Relaxed structures from a DFT study of B on C's site next to interstitial C in SiC (P63mc); 4H polytype

They can include metastable forms, forms that only their symmetry keeps from distorting, and reference structures, such as a clean host or a free molecule. Many lattices were held, and may come from another functional. Learned potentials proposed many of the starting structures, and made any amorphous part.

A supercell with the defect (1 B, 48 C and 48 Si atoms, charge -1), relaxed in r2SCAN:
97
Lattice="9.2337 5.3311 0 -9.2337 5.3311 0 0 5.3311 10.0772" pbc="T T T"
Si -1.504 2.698 0.042
Si 1.544 2.674 0
Si 0 5.345 0
Si -4.613 7.989 0
Si -1.543 7.991 0
Si 1.537 8.005 0.001
Si 4.587 8.025 0.039
Si -9.178 5.34 0.053
Si 3.028 5.339 0.051
C 6.158 5.333 1.82
C -1.534 2.678 1.911
C 1.536 2.668 1.895
C -6.161 5.339 1.886
C -3.078 5.335 1.889
C 0.006 5.34 1.887
C 3.056 5.32 1.924
C -4.626 7.999 1.884
C -1.53 8 1.883
C 1.543 7.999 1.894
C 4.614 8.006 1.908
C 0.024 10.652 1.926
Si 0.004 1.773 2.526
Si -4.632 4.44 2.502
Si -1.523 4.442 2.505
Si 1.53 4.438 2.541
Si 4.64 4.458 2.491
Si -6.155 7.113 2.522
Si -3.077 7.131 2.495
Si 0.002 7.113 2.521
Si 3.076 7.103 2.525
Si 6.158 7.086 2.495
Si -1.558 9.79 2.492
Si 1.551 9.77 2.541
C -1.505 4.425 4.371
C 1.526 4.437 4.431
C -6.156 7.109 4.418
C -3.076 7.135 4.38
C 0.003 7.109 4.417
C 3.07 7.097 4.412
C 6.157 7.104 4.409
C -4.616 9.778 4.402
C -1.537 9.778 4.402
C 1.553 9.769 4.433
C 4.582 9.752 4.365
C 0.009 12.43 4.413
Si -3.082 5.32 4.861
Si -0.013 5.337 5.049
Si 3.074 5.323 5.033
Si -7.699 7.994 5.049
Si -4.621 8.007 5.029
Si -1.533 8.008 5.03
Si 1.545 7.995 5.049
Si 4.61 7.982 5.03
Si 7.701 7.985 5.031
Si -3.077 10.659 5.037
Si 0.005 10.656 5.033
Si 3.093 10.666 5.047
B 6.141 10.288 6.699
C -0.03 5.344 6.942
C 4.549 7.888 6.915
C 1.547 7.997 6.936
C -4.654 8.064 6.91
C -1.497 8.069 6.91
C -6.188 10.649 6.919
C -3.077 10.647 6.932
C 0.032 10.654 6.92
C 3.113 10.67 6.941
C -1.477 13.231 6.917
C 1.53 13.328 6.936
Si 1.538 6.224 7.564
Si 6.147 8.601 7.555
Si -6.186 8.91 7.557
Si -3.076 8.872 7.567
Si 0.031 8.914 7.557
Si 3.092 8.879 7.572
Si -4.647 11.495 7.559
Si -1.511 11.502 7.559
Si 1.541 11.555 7.565
Si -0.016 14.214 7.573
Si -1.411 6.402 7.701
Si 4.499 11.727 7.697
C 6.166 11.117 7.881
C 6.153 8.807 9.433
C 1.565 6.232 9.457
C -6.172 8.915 9.455
C -3.076 8.873 9.466
C 0.019 8.917 9.456
C 3.082 8.896 9.465
C -4.621 11.537 9.454
C -1.535 11.539 9.453
C 1.517 11.562 9.457
C -0.003 14.229 9.466
C -1.374 6.302 9.578
C 4.457 11.629 9.573
Si 6.16 10.713 9.771
Si -6.154 10.675 10.076
Si -3.076 10.658 10.071

A supercell with the defect (1 B, 48 C and 48 Si atoms, charge -1), relaxed in HSE06:
97
Lattice="9.2337 5.3311 0 -9.2337 5.3311 0 0 5.3311 10.0772" pbc="T T T"
Si -1.504 2.698 0.042
Si 1.544 2.674 0
Si 0 5.345 -0.001
Si -4.613 7.989 0
Si -1.542 7.991 -0.001
Si 1.538 8.005 0
Si 4.587 8.025 0.039
Si -9.178 5.339 0.053
Si 3.027 5.338 0.051
C 6.158 5.333 1.817
C -1.534 2.678 1.912
C 1.536 2.667 1.895
C -6.162 5.339 1.886
C -3.078 5.335 1.89
C 0.006 5.339 1.887
C 3.056 5.319 1.925
C -4.626 7.999 1.884
C -1.529 8 1.883
C 1.543 7.998 1.895
C 4.614 8.006 1.908
C 0.024 10.652 1.927
Si 0.004 1.773 2.526
Si -4.632 4.44 2.502
Si -1.523 4.442 2.506
Si 1.529 4.438 2.541
Si 4.64 4.459 2.49
Si -6.156 7.113 2.522
Si -3.077 7.131 2.494
Si 0.002 7.113 2.521
Si 3.076 7.103 2.525
Si 6.158 7.085 2.494
Si -1.559 9.79 2.491
Si 1.551 9.769 2.542
C -1.506 4.426 4.372
C 1.526 4.437 4.432
C -6.157 7.109 4.418
C -3.076 7.136 4.379
C 0.004 7.11 4.417
C 3.07 7.098 4.412
C 6.157 7.103 4.409
C -4.616 9.778 4.401
C -1.537 9.779 4.401
C 1.554 9.769 4.433
C 4.583 9.753 4.365
C 0.009 12.431 4.414
Si -3.082 5.322 4.86
Si -0.013 5.337 5.049
Si 3.074 5.324 5.032
Si -7.699 7.994 5.048
Si -4.621 8.008 5.028
Si -1.532 8.008 5.028
Si 1.545 7.994 5.049
Si 4.611 7.982 5.03
Si 7.7 7.985 5.031
Si -3.077 10.659 5.037
Si 0.005 10.656 5.032
Si 3.093 10.666 5.047
B 6.141 10.289 6.702
C -0.03 5.344 6.942
C 4.548 7.885 6.915
C 1.547 7.997 6.937
C -4.655 8.066 6.909
C -1.496 8.07 6.909
C -6.189 10.648 6.919
C -3.077 10.646 6.932
C 0.033 10.654 6.92
C 3.114 10.67 6.941
C -1.477 13.229 6.918
C 1.53 13.328 6.937
Si 1.538 6.224 7.564
Si 6.147 8.599 7.557
Si -6.187 8.91 7.557
Si -3.076 8.87 7.567
Si 0.032 8.915 7.557
Si 3.093 8.879 7.572
Si -4.647 11.492 7.559
Si -1.51 11.5 7.559
Si 1.541 11.555 7.564
Si -0.016 14.214 7.573
Si -1.41 6.403 7.702
Si 4.498 11.729 7.698
C 6.166 11.118 7.885
C 6.153 8.807 9.435
C 1.565 6.232 9.456
C -6.171 8.915 9.455
C -3.076 8.873 9.466
C 0.018 8.917 9.455
C 3.081 8.896 9.465
C -4.62 11.537 9.454
C -1.535 11.539 9.453
C 1.517 11.563 9.457
C -0.003 14.229 9.466
C -1.375 6.302 9.579
C 4.457 11.629 9.574
Si 6.16 10.713 9.769
Si -6.154 10.675 10.076
Si -3.076 10.658 10.071

A supercell with the defect (1 B, 48 C and 48 Si atoms, charge -1), relaxed in PBEsol:
97
Lattice="9.2337 5.3311 0 -9.2337 5.3311 0 0 5.3311 10.0772" pbc="T T T"
Si -1.504 2.701 0.041
Si -4.615 7.988 0
Si -1.541 7.99 -0.001
Si 1.54 8.003 -0.001
Si 4.589 8.026 0.036
Si -9.172 5.335 0.055
Si 3.024 5.333 0.051
C 6.158 5.333 1.81
C -1.536 2.678 1.913
C 1.535 2.666 1.894
C -6.162 5.338 1.884
C -3.078 5.336 1.89
C 0.005 5.339 1.886
C 3.056 5.318 1.926
C -4.628 7.999 1.884
C -1.527 8 1.883
C 1.544 7.998 1.893
C 4.615 8.004 1.907
C 0.025 10.65 1.929
Si 0.003 1.773 2.525
Si -4.631 4.44 2.5
Si -1.525 4.444 2.506
Si 1.528 4.436 2.542
Si 4.639 4.457 2.49
Si -6.157 7.112 2.522
Si -3.077 7.133 2.491
Si 0.003 7.113 2.521
Si 3.077 7.102 2.523
Si 6.158 7.087 2.495
Si -1.557 9.789 2.492
Si 1.553 9.768 2.543
C -1.507 4.428 4.374
C 1.525 4.437 4.432
C -6.157 7.108 4.417
C -3.076 7.141 4.375
C 0.004 7.109 4.416
C 3.071 7.099 4.411
C 6.157 7.104 4.408
C -4.615 9.78 4.399
C -1.538 9.78 4.399
C 1.553 9.769 4.433
C 4.582 9.754 4.365
C 0.007 12.432 4.413
Si -3.084 5.329 4.86
Si -0.012 5.337 5.049
Si 3.074 5.324 5.031
Si -7.7 7.994 5.049
Si -4.62 8.008 5.025
Si -1.532 8.009 5.026
Si 1.545 7.994 5.049
Si 4.611 7.985 5.03
Si 7.699 7.989 5.032
Si -3.077 10.659 5.038
Si 0.004 10.657 5.032
Si 3.092 10.665 5.047
B 6.132 10.307 6.707
C -0.026 5.342 6.942
C 4.548 7.889 6.915
C 1.547 7.996 6.936
C -4.652 8.062 6.905
C -1.498 8.068 6.905
C -6.186 10.647 6.917
C -3.076 10.645 6.932
C 0.03 10.655 6.918
C 3.111 10.666 6.939
C -1.48 13.238 6.918
C 1.53 13.326 6.936
Si 1.54 6.223 7.563
Si 6.143 8.605 7.563
Si -6.186 8.907 7.555
Si -3.076 8.866 7.567
Si 0.031 8.914 7.555
Si 3.09 8.877 7.571
Si -4.645 11.492 7.559
Si -1.513 11.504 7.559
Si 1.54 11.555 7.564
Si -0.014 14.214 7.573
Si -1.397 6.402 7.699
Si 4.49 11.723 7.691
C 6.171 11.117 7.906
C 6.152 8.812 9.441
C 1.566 6.23 9.454
C -6.169 8.913 9.452
C -3.076 8.872 9.464
C 0.018 8.917 9.453
C 3.08 8.893 9.464
C -4.619 11.537 9.453
C -1.536 11.54 9.452
C 1.518 11.561 9.455
C -0.002 14.227 9.466
C -1.373 6.3 9.583
C 4.458 11.624 9.576
Si 6.162 10.713 9.801
Si 1.542 8.003 10.076
Si -6.153 10.674 10.074
Si -3.076 10.659 10.07
Si -0.001 10.676 10.075

A supercell with the defect (1 B, 48 C and 48 Si atoms, charge -1), relaxed in RPBE:
97
Lattice="9.2337 5.3311 0 -9.2337 5.3311 0 0 5.3311 10.0772" pbc="T T T"
Si -1.504 2.701 0.042
Si 1.543 2.672 -0.001
Si -4.614 7.988 0
Si -1.541 7.99 -0.001
Si 1.54 8.004 0
Si 4.588 8.026 0.037
Si -9.173 5.336 0.054
Si 3.024 5.334 0.052
C 6.158 5.333 1.809
C -1.536 2.677 1.913
C 1.535 2.667 1.894
C -6.162 5.339 1.885
C -3.078 5.336 1.89
C 0.005 5.339 1.886
C 3.056 5.318 1.927
C -4.628 7.999 1.884
C -1.528 8 1.883
C 1.544 7.998 1.893
C 4.615 8.005 1.908
C 0.024 10.65 1.929
Si 0.003 1.773 2.525
Si -4.631 4.441 2.5
Si -1.524 4.444 2.506
Si 1.528 4.437 2.542
Si 4.64 4.458 2.49
Si -6.157 7.112 2.522
Si -3.077 7.132 2.492
Si 0.003 7.113 2.521
Si 3.077 7.102 2.524
Si 6.158 7.086 2.495
Si -1.558 9.789 2.491
Si 1.553 9.768 2.543
C -1.506 4.428 4.373
C 1.525 4.437 4.432
C -6.157 7.108 4.417
C -3.076 7.14 4.377
C 0.004 7.109 4.416
C 3.071 7.099 4.411
C 6.157 7.104 4.408
C -4.615 9.78 4.398
C -1.538 9.78 4.399
C 1.553 9.769 4.433
C 4.582 9.754 4.365
C 0.008 12.432 4.413
Si -3.084 5.327 4.859
Si -0.012 5.337 5.049
Si 3.074 5.324 5.031
Si -7.699 7.994 5.048
Si -4.62 8.008 5.025
Si -1.532 8.009 5.026
Si 1.545 7.995 5.049
Si 4.612 7.985 5.03
Si 7.699 7.988 5.032
Si -3.077 10.659 5.037
Si 0.005 10.657 5.032
Si 3.092 10.665 5.047
B 6.135 10.301 6.702
C -0.027 5.341 6.942
C 4.547 7.889 6.915
C 1.547 7.996 6.936
C -4.653 8.063 6.905
C -1.497 8.068 6.905
C -6.187 10.648 6.917
C -3.076 10.645 6.932
C 0.031 10.655 6.918
C 3.112 10.667 6.939
C -1.478 13.236 6.918
C 1.53 13.327 6.936
Si 1.539 6.223 7.564
Si 6.145 8.605 7.561
Si -6.186 8.908 7.556
Si -3.076 8.866 7.567
Si 0.031 8.914 7.556
Si 3.09 8.878 7.572
Si -4.645 11.493 7.56
Si -1.513 11.503 7.559
Si 1.541 11.555 7.564
Si -0.014 14.214 7.573
Si -1.4 6.402 7.7
Si 4.491 11.724 7.693
C 6.169 11.117 7.901
C 6.153 8.812 9.44
C 1.566 6.231 9.455
C -6.17 8.913 9.452
C -3.076 8.872 9.465
C 0.018 8.917 9.453
C 3.081 8.894 9.464
C -4.619 11.537 9.453
C -1.536 11.54 9.453
C 1.517 11.561 9.455
C -0.002 14.228 9.466
C -1.373 6.299 9.583
C 4.457 11.624 9.577
Si 6.161 10.712 9.796
Si -6.153 10.674 10.074
Si -3.076 10.658 10.07
Si -0.001 10.676 10.075
